Relaxed structures from a DFT study of Al on Ga's site next to interstitial F in GaN (P63mc)

They can include metastable forms and reference structures, such as a clean host or a free molecule. Learned potentials proposed many of the starting structures, and made any amorphous part.

A periodic cell (AlFGa77N78, charge -1), relaxed in r2SCAN:
157
Lattice="11.1433 -2.7573 5.1844 -1.5919 -8.2718 10.3687 6.3676 -5.5145 -10.3687" pbc="T T T"
N 7.959 -6.432 -8.418
Ga 6.366 -7.351 -7.784
N 9.57 -7.357 -5.84
N 12.738 -7.353 -5.827
N 6.368 -7.343 -5.845
N 4.773 -4.596 -5.835
Ga 6.367 -9.157 -5.151
Ga 4.759 -6.444 -5.202
Ga 7.974 -6.442 -5.199
Ga 11.147 -6.435 -5.183
N 4.719 -6.493 -3.293
N 8.014 -6.493 -3.291
N 6.366 -3.61 -3.283
N 9.563 -9.206 -3.233
N 12.733 -9.19 -3.24
N 15.915 -9.192 -3.24
N 6.366 -9.102 -3.195
N 11.163 -6.432 -3.231
N 3.174 -3.671 -3.233
Ga 4.791 -10.076 -2.585
Ga 7.943 -10.077 -2.587
Ga 11.145 -10.115 -2.593
Ga 14.321 -10.113 -2.605
Ga 9.566 -7.361 -2.61
Ga 12.742 -7.354 -2.591
Ga 15.918 -7.356 -2.595
Al 6.367 -7.258 -2.554
Ga 4.782 -4.614 -2.594
Ga 7.952 -4.613 -2.592
F 6.368 -5.587 -1.853
N 14.308 -10.119 -0.664
N 6.365 -12.865 -0.636
N 4.764 -10.13 -0.632
N 7.968 -10.134 -0.633
N 11.141 -10.114 -0.639
N 6.368 -7.475 -0.591
N 3.179 -7.353 -0.646
N 9.555 -7.356 -0.645
N 12.736 -7.353 -0.639
N 4.695 -4.555 -0.583
N 8.042 -4.553 -0.581
N 11.167 -4.591 -0.632
N 3.173 -1.826 -0.635
Ga 4.768 -11.955 0.002
Ga 7.967 -11.96 0
Ga 11.144 -11.951 0
Ga 14.323 -11.947 0.002
Ga 3.184 -9.188 -0.005
Ga 6.369 -9.247 0.034
Ga 9.546 -9.192 -0.003
Ga 12.731 -9.192 -0.002
Ga 4.792 -6.441 -0.008
Ga 7.944 -6.44 -0.008
Ga 11.14 -6.432 -0.002
Ga 14.331 -6.436 0.003
Ga 3.145 -3.661 0.026
Ga 6.368 -3.693 -0.013
Ga 1.588 -0.913 0.001
N 9.555 -14.709 1.947
N 4.774 -11.951 1.954
N 7.963 -11.956 1.954
N 11.14 -11.951 1.954
N 14.313 -11.964 1.953
N 3.181 -9.188 1.95
N 6.369 -9.216 1.984
N 9.544 -9.194 1.955
N 12.714 -9.191 1.951
N 1.59 -6.428 1.957
N 4.774 -6.439 1.957
N 7.959 -6.436 1.957
N 11.139 -6.431 1.954
N 3.163 -3.673 1.977
N 6.366 -3.68 1.954
N 9.57 -3.661 1.982
Ga 6.368 -12.867 2.592
Ga 9.552 -12.874 2.593
Ga 12.73 -12.875 2.593
Ga 4.769 -10.112 2.595
Ga 7.962 -10.121 2.605
Ga 11.135 -10.111 2.594
Ga 14.311 -10.118 2.574
Ga 6.367 -7.362 2.584
Ga 9.548 -7.353 2.589
Ga 12.734 -7.352 2.592
Ga 3.183 -7.35 2.592
Ga 1.579 -4.591 2.609
Ga 4.77 -4.597 2.581
Ga 7.964 -4.593 2.58
Ga 11.152 -4.594 2.6
Ga 3.186 -1.836 2.59
Ga 6.368 -1.846 2.588
N 14.322 -15.626 4.549
N 6.37 -12.865 4.536
N 9.553 -12.868 4.546
N 12.731 -12.868 4.546
N 1.599 -10.109 4.545
N 4.772 -10.096 4.536
N 11.141 -10.11 4.549
N 6.365 -7.355 4.543
N 9.544 -7.356 4.544
N 12.713 -7.351 4.546
N 3.179 -7.346 4.548
N 4.775 -4.598 4.54
N 7.957 -4.598 4.54
N 7.964 -10.114 4.556
N 1.581 -4.584 4.562
N 11.142 -4.597 4.552
Ga 12.733 -14.705 5.185
Ga 7.957 -11.954 5.193
Ga 4.774 -11.938 5.171
Ga 11.142 -11.948 5.187
Ga 3.185 -9.186 5.187
Ga 6.368 -9.192 5.183
Ga 9.551 -9.191 5.192
Ga 12.739 -9.188 5.184
Ga 1.591 -6.422 5.193
Ga 4.776 -6.434 5.181
Ga 7.954 -6.437 5.178
Ga 11.131 -6.437 5.185
Ga 3.186 -3.675 5.183
Ga 6.365 -3.678 5.176
Ga 9.546 -3.679 5.178
N 12.738 -14.704 7.136
N 7.97 -11.945 7.141
N 11.146 -11.945 7.141
N 3.175 -9.171 7.139
N 6.378 -9.18 7.137
N 9.554 -9.186 7.145
N 1.585 -6.412 7.144
N 4.779 -6.436 7.135
N 7.961 -6.435 7.132
N 11.137 -6.434 7.136
Ga 9.553 -12.867 7.783
Ga 12.737 -12.866 7.777
Ga 1.595 -10.111 7.781
Ga 4.776 -10.095 7.762
Ga 7.961 -10.112 7.783
Ga 11.145 -10.107 7.781
Ga 6.37 -7.351 7.776
Ga 0.001 -7.342 7.78
Ga 3.178 -7.339 7.777
Ga 9.551 -7.347 7.785
N 4.78 -10.113 9.722
N 7.978 -10.091 9.737
N 11.148 -10.103 9.735
N 3.189 -7.36 9.729
N 6.367 -7.356 9.73
N 9.56 -7.335 9.74
Ga 7.999 -11.926 10.398
Ga 11.157 -11.944 10.374
Ga 3.188 -9.201 10.362
Ga 6.369 -9.197 10.366
Ga 9.561 -9.172 10.376
N 11.147 -11.94 12.327
N 6.366 -9.197 12.321
N 9.559 -9.168 12.329
Ga 7.968 -10.095 12.967
